Relaxed structures from a DFT study of these cases:
- Al on In's site with added H near the interface of amorphous HfO2 on amorphous In3GaZn2O8
- Al on In's site near the interface of amorphous HfO2 on amorphous In3GaZn2O8

They can include metastable forms and reference structures, such as a clean host or a free molecule. Learned potentials proposed many of the starting structures, and made any amorphous part.

A periodic cell (AlGa10HHf40In29O160Zn20, charge +1), relaxed in r2SCAN:
261
Lattice="11 0 0 0 11 0 0 0 26.6804" pbc="T T T"
O 4.351 5.739 0.331
In 1.727 9.243 0.261
O 5.085 10.999 0.505
Ga 0.834 4.079 0.741
O 3.479 8.257 0.729
O 10.509 5.392 0.915
In 9.627 1.827 0.952
Zn 5.103 1.866 1.073
O 0.406 7.781 1.131
O 7.005 5.29 1.436
Zn 6.908 7.38 1.427
O 7.418 9.661 1.489
O 8.854 7.338 1.589
In 9.618 9.383 1.798
O 0.594 2.602 1.913
O 0.707 10.207 1.902
In 1.896 0.944 1.96
O 1.947 5.05 1.972
In 4.879 9.5 1.956
In 3.665 6.505 2.116
Zn 7.232 0.411 2.314
In 8.887 5.255 2.342
O 3.588 2.145 2.393
Ga 0.735 6.447 2.407
O 9.244 0.399 2.484
O 6.43 2.266 2.527
Zn 5.93 4.112 2.475
O 9.149 3.19 2.76
O 5.394 7.602 2.77
O 3.14 10.406 2.924
Zn 3.029 3.785 3.242
O 2.118 7.325 3.307
O 4.598 5.015 3.483
O 5.789 10.697 3.555
O 10.512 5.906 3.67
In 1.552 9.244 3.696
Zn 4.253 0.861 3.818
O 10.278 9.076 3.902
Zn 7.761 2.442 3.98
In 10.999 3.361 3.976
O 7.893 5.607 4.247
O 0.694 1.254 4.269
In 9.954 0.11 4.523
In 5.789 6.573 4.669
In 9.256 7.361 4.677
O 1.877 3.896 4.757
O 8.016 0.686 4.941
O 7.304 8.085 4.887
In 6.651 9.932 5.324
O 3.518 1.331 5.485
O 9.783 3.614 5.633
O 7.058 3.091 5.698
O 3.855 6.907 5.686
O 1.877 9.308 5.757
Ga 8.09 4.644 5.864
In 2.653 5.222 6.143
In 1.558 1.128 6.217
O 6.333 5.519 6.39
O 4.769 9.69 6.366
O 10.672 0.016 6.54
Ga 3.366 8.46 6.535
O 9.932 7.889 6.573
Ga 4.292 0.409 6.895
Zn 5.509 3.593 6.903
In 7.668 1.416 6.955
Zn 0.339 9.15 6.953
O 7.518 10.335 7.194
O 1.007 5.47 7.349
O 5.6 1.573 7.404
O 3.83 4.264 7.524
O 8.837 5.268 7.47
In 10.585 3.924 7.642
O 2.761 0.309 7.89
O 0.866 2.222 7.924
Ga 9.185 6.997 7.954
O 9.116 2.279 8.117
Zn 6.362 6.074 8.2
O 2.821 8.079 8.282
In 10.376 0.534 8.597
O 6.334 4.084 8.83
Zn 1.514 6.636 8.785
O 7.595 7.529 8.785
O 0.567 9.682 8.852
In 7.072 9.682 9.08
Zn 2.172 1.955 9.33
O 10.51 6.958 9.295
Zn 5.45 1.344 9.406
In 2.708 9.844 9.499
O 5.022 10.411 9.538
In 4.298 4.507 9.584
O 7.319 1.131 9.678
In 8.031 3.36 9.73
O 10.057 4.223 9.791
O 9.13 9.972 9.764
O 4.016 2.469 9.874
O 5.262 6.449 9.851
O 2.576 5.762 10.213
Ga 10.538 8.699 10.172
O 10.49 1.052 10.601
O 2.322 0.488 10.723
Ga 9.821 5.886 10.814
In 7.012 7.085 11.017
O 1.676 3.002 11.143
O 8.023 5.288 11.187
In 3.728 7.222 11.172
O 1.04 8.277 11.216
O 6.695 9.126 11.152
In 8.513 0.541 11.26
O 9.222 7.7 11.351
O 3.586 9.198 11.449
In 10.626 2.969 11.536
Ga 5.182 10.152 11.513
O 8.496 2.674 11.725
Zn 0.867 0.304 11.948
In 3.562 1.948 11.907
O 4.041 4.156 12.019
In 1.992 4.832 12.074
O 5.446 0.913 12.216
O 10.832 5.148 12.199
O 5.38 6.797 12.557
Zn 8.047 4.176 12.895
Al 1.194 8.182 13.004
O 2.427 6.702 13.097
O 0.15 9.809 13.078
O 8.139 10.673 13.071
O 10.816 1.558 13.161
Ga 5.002 5.11 13.235
In 9.179 8.769 13.153
O 2.576 0.987 13.523
O 5.189 9.856 13.628
O 6.379 4.071 13.784
O 10.777 7.39 13.807
O 1.294 3.925 13.951
Zn 5.882 8.071 14.007
H 0.293 10.214 14.027
O 7.733 7.676 14.063
Hf 6.317 0.436 14.219
Zn 3.325 10.316 14.256
O 9.166 4.542 14.425
Hf 10.962 5.499 14.386
O 2.163 8.732 14.508
Zn 9.7 0.85 14.647
Hf 1.189 2.052 14.68
O 4.265 5.319 14.934
O 5.157 1.929 15.091
Hf 3.083 7.021 15.293
O 0.414 10.895 15.333
O 8.025 0.518 15.393
Zn 8.257 6.7 15.588
O 10.457 2.452 15.678
O 4.843 7.995 15.655
Hf 5.765 3.914 15.771
O 1.478 5.89 15.819
O 2.442 2.349 16.238
O 9.98 5.948 16.238
O 3.071 10.694 16.218
O 5.812 10.755 16.152
O 7.432 2.845 16.399
O 6.873 5.483 16.381
Hf 9.227 3.861 16.456
Hf 1.339 9.735 16.71
Hf 4.287 1.184 16.842
O 7.611 7.966 17.037
O 2.418 7.876 17.189
Hf 5.775 8.946 17.191
Hf 7.755 0.952 17.331
O 4.595 3.428 17.335
O 10.753 8.302 17.365
O 0.13 4.138 17.594
Hf 0.625 6.431 17.637
O 9.447 10.721 17.667
Hf 2.018 3.341 17.909
O 9.223 2.129 18.221
O 8.609 4.697 18.209
O 5.908 1.291 18.299
Hf 9.008 8.835 18.34
Hf 7.045 6.045 18.352
O 5.272 7.413 18.428
O 4.456 9.94 18.503
O 7.19 10.05 18.513
O 1.265 10.697 18.461
O 3.34 1.885 18.673
O 2.175 5.214 18.707
O 0.88 2.164 19.121
Hf 10.46 0.6 19.23
O 5.953 4.828 19.337
Hf 5.212 3.013 19.437
Hf 10.044 3.719 19.434
Hf 3.614 8.189 19.423
O 10.671 5.909 19.495
O 8.316 7.219 19.491
O 1.502 7.758 19.732
O 10.002 9.508 19.99
Hf 5.881 10.73 20.033
Hf 2.478 0.707 20.108
O 6.812 2.439 20.481
Hf 1.521 5.81 20.635
O 4.497 1.06 20.729
O 9.797 1.978 20.693
O 8.695 4.533 20.723
O 3.622 6.594 20.666
O 2.697 9.748 20.753
O 5.049 9.052 20.891
O 0.606 0.214 21.002
O 0.471 4.021 21.034
O 4.272 3.703 21.137
Hf 9.284 6.376 21.14
Hf 0.687 9.098 21.198
O 7.301 10.661 21.39
O 2.276 1.95 21.728
O 0.099 7.008 21.869
Hf 7.484 3.481 21.976
Hf 0.286 2.168 22.088
O 8.016 7.632 22.094
Hf 4.395 5.503 22.223
O 6.411 5.203 22.384
O 2.25 5.647 22.532
Hf 3.892 9.145 22.611
Hf 4.141 2.164 22.655
Hf 8.193 9.543 22.677
O 1.955 8.576 22.828
O 10.211 9.413 22.796
O 4.188 0.044 23.115
O 8.869 5.392 23.079
O 6.186 2.364 23.239
O 8.902 2.624 23.26
O 4.803 7.379 23.27
O 4.031 4.063 23.627
O 0.589 0.686 23.721
O 0.435 3.267 23.816
Hf 7.263 6.593 23.805
Hf 1.351 6.871 23.832
O 7.271 8.656 24.277
O 8.616 10.934 24.255
Hf 9.721 4.221 24.541
O 3.211 1.845 24.56
Hf 7.522 1.714 24.674
Hf 10.504 10.255 24.696
O 6.134 0.198 24.915
O 10.935 5.914 24.912
O 3.75 9.204 24.859
O 5.76 5.798 24.999
O 2.807 6.311 25.053
O 0.58 8.507 25.243
Hf 4.129 0.129 25.261
Hf 1.171 1.902 25.264
O 8.042 3.519 25.479
O 8.407 6.263 25.497
Hf 3.865 4.311 25.601
Hf 4.493 7.383 25.597
Hf 7.275 9.906 26.092
O 10.85 0.57 26.205
O 10.597 3.126 26.198
O 9.285 9.156 26.225
O 5.304 3.139 26.341
O 2.172 3.509 26.283
Zn 6.762 4.689 26.308
Hf 10.03 7.117 26.359
O 2.39 0.306 26.506
O 7.928 0.972 26.638
O 6.043 8.291 26.574

A periodic cell (AlGa10HHf40In29O160Zn20, charge +1), relaxed in r2SCAN:
261
Lattice="11 0 0 0 11 0 0 0 26.6804" pbc="T T T"
O 4.363 5.746 0.32
In 1.742 9.256 0.285
O 5.093 0.012 0.531
O 3.495 8.261 0.73
Ga 0.832 4.087 0.763
O 10.518 5.403 0.916
In 9.629 1.829 0.964
Zn 5.098 1.881 1.097
O 0.425 7.78 1.137
O 7.013 5.297 1.429
Zn 6.92 7.392 1.429
O 7.434 9.663 1.486
O 8.867 7.346 1.575
In 9.636 9.388 1.812
O 0.596 2.61 1.925
O 0.724 10.198 1.935
In 1.888 0.947 2.012
O 1.954 5.05 1.996
In 4.879 9.502 1.972
In 3.678 6.5 2.11
Zn 7.243 0.399 2.33
In 8.897 5.269 2.334
O 3.586 2.153 2.415
Ga 0.753 6.458 2.423
O 9.258 0.4 2.497
O 6.439 2.258 2.531
Zn 5.96 4.111 2.485
O 9.154 3.2 2.75
O 5.404 7.603 2.768
O 3.15 10.404 2.954
Zn 3.038 3.792 3.286
O 2.145 7.33 3.309
O 4.612 5.012 3.471
O 5.804 10.688 3.568
O 10.526 5.907 3.675
Zn 4.28 0.867 3.818
In 1.578 9.237 3.75
O 10.294 9.067 3.908
Zn 7.795 2.42 3.965
In 0 3.376 3.975
O 7.905 5.609 4.229
O 0.707 1.26 4.268
In 9.981 0.096 4.546
In 5.787 6.566 4.665
In 9.268 7.358 4.696
O 1.871 3.883 4.798
O 8.04 0.667 4.938
O 7.308 8.071 4.895
In 6.663 9.919 5.34
O 3.528 1.336 5.474
O 9.792 3.617 5.634
O 7.072 3.072 5.661
O 3.871 6.873 5.724
Ga 8.096 4.635 5.84
O 1.894 9.21 5.812
In 1.569 1.234 6.224
In 2.625 5.224 6.201
O 6.328 5.472 6.349
O 4.774 9.673 6.373
O 10.734 0.018 6.553
O 9.93 7.945 6.573
Ga 3.4 8.415 6.595
Zn 5.507 3.554 6.821
Ga 4.287 0.397 6.876
In 7.669 1.414 6.941
Zn 0.369 9.153 7.018
O 7.534 10.336 7.198
O 5.606 1.546 7.388
O 8.835 5.316 7.425
O 1.001 5.513 7.415
O 3.827 4.16 7.467
In 10.566 3.956 7.659
O 2.756 0.333 7.87
O 0.867 2.268 7.932
Ga 9.168 7.049 7.942
O 9.111 2.275 8.095
Zn 6.427 6.023 8.153
O 2.908 8.056 8.377
In 10.352 0.524 8.588
O 7.56 7.535 8.749
O 6.369 4.03 8.769
Zn 1.436 6.668 8.925
O 0.588 9.679 8.938
In 7.083 9.659 9.08
O 10.44 6.986 9.294
Zn 5.457 1.321 9.391
Zn 2.131 1.989 9.371
In 4.359 4.424 9.504
In 2.743 9.905 9.47
O 5.041 10.394 9.532
O 7.32 1.146 9.717
O 9.115 9.97 9.748
In 8.023 3.295 9.758
O 10.02 4.201 9.787
O 5.301 6.39 9.769
O 4.017 2.424 9.888
O 2.668 5.584 10.115
Ga 10.56 8.721 10.294
O 10.459 1.113 10.554
O 2.321 0.489 10.747
Ga 9.758 5.85 10.771
In 3.687 7.265 10.822
O 1.311 7.745 10.942
In 6.971 7.039 11.011
O 1.639 2.969 11.149
O 7.954 5.213 11.18
O 6.695 9.095 11.162
In 8.539 0.502 11.274
O 9.138 7.6 11.324
O 3.589 9.178 11.412
Ga 5.187 10.126 11.523
In 10.61 2.951 11.596
O 8.505 2.634 11.781
Zn 0.793 0.231 11.867
In 3.564 1.923 11.928
In 2 4.826 11.984
O 4.008 4.078 12.079
O 10.825 5.151 12.147
O 10.937 9.49 12.121
O 5.454 0.889 12.236
O 5.237 6.789 12.484
Al 1.11 8.06 12.69
Zn 8.015 4.148 12.905
In 9.116 8.734 13.093
O 8.139 10.659 13.104
O 10.826 1.371 13.166
Ga 4.963 5.11 13.215
O 2.221 6.585 13.239
O 2.617 1.014 13.578
O 5.188 9.829 13.611
O 10.741 7.443 13.739
O 6.361 4.129 13.823
O 1.223 3.869 13.869
O 7.663 7.637 14.039
Zn 5.798 8.011 13.968
O 1.995 8.927 14.083
Hf 6.316 0.41 14.229
Hf 10.977 5.532 14.297
Zn 3.381 10.351 14.272
O 9.246 4.439 14.377
H 1.243 9.525 14.469
Hf 1.161 2.062 14.611
Zn 9.758 0.549 14.685
O 4.215 5.303 14.936
O 5.16 1.916 15.118
Hf 2.981 6.917 15.173
O 0.315 10.464 15.299
O 8.007 0.468 15.438
Zn 8.215 6.716 15.594
O 4.698 7.992 15.61
O 10.44 2.259 15.689
Hf 5.739 3.903 15.792
O 1.468 5.721 15.787
O 9.97 5.963 16.142
O 5.71 10.703 16.112
O 2.387 2.285 16.221
O 2.959 10.624 16.232
O 7.438 2.859 16.39
Hf 9.28 3.791 16.386
O 6.799 5.516 16.374
Hf 4.213 1.133 16.819
O 2.156 7.857 16.911
Hf 1.203 9.707 16.896
O 7.57 7.976 17.049
Hf 5.708 8.906 17.147
Hf 7.758 0.968 17.346
O 4.496 3.434 17.327
O 0.114 4.113 17.535
Hf 0.556 6.39 17.549
O 10.65 8.26 17.488
O 9.466 10.734 17.719
Hf 2.026 3.336 17.873
O 8.644 4.725 18.116
O 9.199 2.146 18.247
O 5.868 1.297 18.26
Hf 7.065 6.018 18.337
O 5.245 7.412 18.438
Hf 8.937 8.856 18.412
O 4.449 9.931 18.511
O 7.156 10.085 18.491
O 1.218 10.723 18.602
O 3.301 1.859 18.669
O 2.14 5.218 18.67
O 0.847 2.216 19.142
Hf 10.418 0.64 19.304
O 5.969 4.778 19.284
Hf 5.175 2.998 19.423
Hf 10.051 3.754 19.409
O 10.688 5.936 19.462
O 8.294 7.213 19.508
Hf 3.732 8.232 19.584
O 1.613 7.828 19.765
Hf 5.888 10.793 20.024
O 9.966 9.527 20.058
Hf 2.444 0.757 20.168
O 6.79 2.374 20.452
Hf 1.545 5.845 20.601
O 4.474 1.082 20.739
O 9.754 2.047 20.724
O 8.648 4.565 20.653
O 3.678 6.538 20.661
O 2.712 9.829 20.847
O 5.067 9.086 20.948
O 0.43 4.081 21.049
O 0.566 0.27 21.07
O 4.303 3.711 21.148
Hf 9.307 6.376 21.137
Hf 0.7 9.133 21.22
O 7.314 10.655 21.368
O 2.261 2.014 21.769
O 0.127 7.043 21.834
Hf 7.507 3.446 21.923
Hf 0.257 2.231 22.123
O 8.043 7.635 22.089
Hf 4.423 5.509 22.255
O 6.444 5.186 22.38
O 2.26 5.662 22.511
Hf 4.143 2.19 22.676
Hf 3.886 9.197 22.687
Hf 8.221 9.546 22.666
O 10.236 9.41 22.825
O 1.963 8.597 22.862
O 8.918 5.4 23.048
O 4.191 0.096 23.154
O 6.206 2.368 23.22
O 8.924 2.642 23.253
O 4.799 7.402 23.277
O 4.039 4.073 23.641
O 0.585 0.718 23.749
O 0.443 3.304 23.848
Hf 7.301 6.588 23.796
Hf 1.367 6.87 23.824
O 8.629 10.943 24.245
O 7.301 8.656 24.267
O 3.221 1.885 24.602
Hf 9.718 4.253 24.563
Hf 7.537 1.72 24.667
Hf 10.517 10.265 24.714
O 6.145 0.211 24.928
O 10.96 5.928 24.92
O 3.773 9.237 24.881
O 5.785 5.816 24.987
O 2.825 6.317 25.042
Hf 4.14 0.168 25.302
Hf 1.169 1.916 25.292
O 0.598 8.519 25.262
O 8.033 3.527 25.469
O 8.451 6.236 25.473
Hf 3.854 4.31 25.614
Hf 4.512 7.389 25.595
Hf 7.293 9.912 26.091
O 10.861 0.571 26.234
O 10.588 3.132 26.212
O 9.297 9.162 26.225
O 2.163 3.532 26.302
Zn 6.751 4.688 26.308
O 5.298 3.146 26.356
Hf 10.056 7.133 26.362
O 2.399 0.323 26.535
O 7.946 0.976 26.629
O 6.063 8.297 26.565

A periodic cell (AlGa10HHf40In29O160Zn20, charge +1), relaxed in r2SCAN:
261
Lattice="11 0 0 0 11 0 0 0 26.6804" pbc="T T T"
O 4.352 5.737 0.331
In 1.729 9.241 0.265
O 5.086 10.998 0.509
Ga 0.834 4.077 0.743
O 3.482 8.255 0.728
O 10.509 5.389 0.914
In 9.628 1.825 0.955
Zn 5.102 1.865 1.08
O 0.408 7.777 1.13
O 7.006 5.287 1.434
Zn 6.908 7.377 1.426
O 7.419 9.661 1.488
O 8.854 7.337 1.583
In 9.619 9.382 1.8
O 0.593 2.6 1.913
O 0.707 10.204 1.905
In 1.894 0.942 1.968
O 1.946 5.048 1.975
In 4.879 9.5 1.96
In 3.666 6.503 2.116
Zn 7.234 0.408 2.322
In 8.888 5.256 2.343
O 3.586 2.144 2.398
Ga 0.736 6.447 2.409
O 9.245 0.397 2.486
O 6.433 2.265 2.527
Zn 5.934 4.111 2.479
O 9.149 3.19 2.759
O 5.395 7.601 2.767
O 3.14 10.404 2.927
Zn 3.031 3.784 3.251
O 2.12 7.326 3.306
O 4.599 5.014 3.482
O 5.789 10.695 3.557
O 10.511 5.909 3.67
In 1.552 9.243 3.703
Zn 4.253 0.859 3.821
O 10.277 9.075 3.901
Zn 7.765 2.444 3.982
In 10.998 3.361 3.977
O 7.889 5.609 4.245
O 0.692 1.254 4.268
In 9.953 0.108 4.528
In 5.786 6.575 4.67
In 9.256 7.362 4.682
O 1.874 3.898 4.762
O 8.016 0.688 4.943
O 7.303 8.088 4.883
In 6.651 9.934 5.329
O 3.514 1.331 5.484
O 9.78 3.618 5.629
O 7.054 3.096 5.696
O 3.854 6.909 5.685
O 1.875 9.302 5.762
Ga 8.085 4.648 5.864
In 1.556 1.139 6.218
In 2.648 5.227 6.152
O 6.33 5.524 6.391
O 4.768 9.692 6.366
O 10.678 0.014 6.541
Ga 3.367 8.459 6.54
O 9.926 7.902 6.575
Ga 4.287 0.411 6.896
Zn 5.505 3.597 6.9
In 7.662 1.422 6.958
Zn 0.343 9.148 6.968
O 7.521 10.34 7.195
O 5.594 1.576 7.4
O 1.005 5.483 7.355
O 3.829 4.264 7.524
O 8.835 5.278 7.462
In 10.582 3.935 7.638
O 2.757 0.314 7.892
O 0.862 2.232 7.921
Ga 9.175 7.008 7.953
O 9.114 2.289 8.111
Zn 6.345 6.085 8.2
O 2.822 8.086 8.286
In 10.367 0.534 8.592
O 6.329 4.09 8.827
Zn 1.501 6.651 8.804
O 7.582 7.536 8.781
O 0.568 9.689 8.869
In 7.075 9.684 9.08
Zn 2.16 1.957 9.332
O 10.497 6.962 9.287
Zn 5.442 1.347 9.404
In 2.709 9.853 9.502
O 5.023 10.412 9.536
In 4.299 4.504 9.587
O 7.312 1.143 9.665
In 8.027 3.369 9.726
O 10.05 4.236 9.784
O 9.134 9.972 9.768
O 4.006 2.465 9.873
O 5.256 6.459 9.854
O 2.587 5.747 10.198
Ga 10.556 8.692 10.198
O 10.476 1.075 10.583
O 2.294 0.492 10.733
Ga 9.816 5.896 10.814
In 7.008 7.094 11.019
O 1.674 3.013 11.146
In 8.507 0.546 11.241
O 8.015 5.293 11.188
In 3.699 7.237 11.161
O 1.103 8.155 11.156
O 6.704 9.14 11.161
O 9.225 7.697 11.35
In 10.624 2.977 11.514
O 3.586 9.214 11.454
Ga 5.184 10.159 11.511
O 8.495 2.68 11.72
Zn 0.814 0.254 11.934
In 3.539 1.943 11.905
O 4.038 4.152 12.017
In 1.99 4.851 12.056
O 5.428 0.92 12.217
O 10.828 5.144 12.197
O 5.372 6.805 12.555
Zn 8.046 4.179 12.889
O 0.086 9.761 12.926
Al 1.155 8.218 12.969
O 2.43 6.706 13.106
In 9.194 8.813 13.143
O 8.116 10.736 13.072
O 10.826 1.571 13.152
Ga 5.004 5.111 13.222
O 2.572 1.002 13.549
O 5.183 9.859 13.629
O 6.381 4.077 13.787
O 10.776 7.386 13.808
O 1.314 3.955 13.95
Zn 5.886 8.076 14
O 7.746 7.717 14.061
Hf 6.307 0.439 14.212
Zn 3.314 10.316 14.249
O 9.173 4.527 14.421
Hf 10.958 5.517 14.378
H 0.385 10.318 14.419
Zn 9.636 0.889 14.544
O 2.142 8.744 14.493
Hf 1.192 2.111 14.646
O 4.262 5.313 14.923
O 5.154 1.935 15.095
Hf 3.076 7.013 15.244
O 0.354 10.795 15.302
O 8.018 0.51 15.401
Zn 8.256 6.709 15.573
O 4.832 7.99 15.646
O 10.455 2.409 15.669
Hf 5.761 3.916 15.769
O 1.48 5.898 15.813
O 5.794 10.749 16.148
O 2.421 2.333 16.238
O 9.976 5.942 16.234
O 3.047 10.694 16.221
O 7.433 2.845 16.398
Hf 9.236 3.845 16.445
O 6.874 5.487 16.371
Hf 4.284 1.178 16.836
Hf 1.382 9.662 16.768
O 7.613 7.963 17.035
O 2.418 7.884 17.182
Hf 5.773 8.937 17.18
Hf 7.762 0.948 17.331
O 4.575 3.424 17.329
O 10.755 8.282 17.383
O 0.137 4.125 17.581
Hf 0.614 6.402 17.631
O 9.458 10.716 17.671
Hf 2.031 3.329 17.909
O 9.228 2.124 18.221
O 8.619 4.691 18.196
O 5.908 1.288 18.295
Hf 7.056 6.038 18.342
Hf 9.007 8.832 18.343
O 5.281 7.409 18.428
O 4.46 9.93 18.502
O 7.193 10.049 18.506
O 1.275 10.667 18.476
O 3.344 1.872 18.675
O 2.172 5.21 18.699
O 0.884 2.148 19.113
Hf 10.462 0.594 19.238
O 5.96 4.816 19.316
Hf 5.216 3.006 19.435
Hf 10.047 3.712 19.43
Hf 3.642 8.182 19.449
O 10.676 5.9 19.493
O 8.322 7.212 19.489
O 1.524 7.757 19.745
O 10.005 9.502 19.994
Hf 5.886 10.727 20.027
Hf 2.484 0.702 20.119
O 6.817 2.433 20.478
Hf 1.529 5.804 20.633
O 4.502 1.053 20.731
O 9.8 1.973 20.692
O 8.697 4.527 20.714
O 3.636 6.571 20.664
O 2.706 9.749 20.768
O 5.055 9.044 20.895
O 0.609 0.21 21.007
O 0.476 4.013 21.027
O 4.284 3.697 21.139
Hf 9.288 6.369 21.14
Hf 0.694 9.093 21.201
O 7.305 10.652 21.383
O 2.28 1.948 21.732
O 0.104 7.001 21.866
Hf 7.489 3.475 21.974
Hf 0.288 2.166 22.092
O 8.022 7.626 22.092
Hf 4.401 5.496 22.233
O 6.417 5.198 22.382
O 2.253 5.642 22.531
Hf 3.895 9.146 22.622
Hf 4.147 2.16 22.659
Hf 8.2 9.537 22.674
O 1.96 8.571 22.834
O 10.217 9.406 22.797
O 4.194 0.044 23.12
O 8.874 5.386 23.073
O 6.192 2.359 23.237
O 8.91 2.62 23.257
O 4.806 7.376 23.271
O 4.034 4.056 23.631
O 0.592 0.684 23.723
O 0.439 3.265 23.817
Hf 7.268 6.589 23.804
Hf 1.354 6.865 23.833
O 7.277 8.652 24.273
O 8.62 10.929 24.25
Hf 9.724 4.219 24.543
O 3.214 1.842 24.565
Hf 7.529 1.708 24.672
Hf 10.508 10.251 24.698
O 6.138 0.195 24.917
O 10.938 5.91 24.913
O 3.755 9.203 24.861
O 5.763 5.795 24.997
O 2.811 6.306 25.051
O 0.584 8.503 25.244
Hf 4.132 0.128 25.268
Hf 1.173 1.898 25.267
O 8.041 3.516 25.473
O 8.413 6.257 25.492
Hf 3.865 4.307 25.605
Hf 4.496 7.379 25.599
Hf 7.28 9.903 26.092
O 10.852 0.565 26.206
O 10.597 3.122 26.198
O 9.287 9.153 26.224
O 5.303 3.137 26.345
O 2.171 3.507 26.285
Zn 6.763 4.683 26.308
Hf 10.033 7.114 26.36
O 2.392 0.304 26.509
O 7.935 0.969 26.634
O 6.049 8.288 26.57
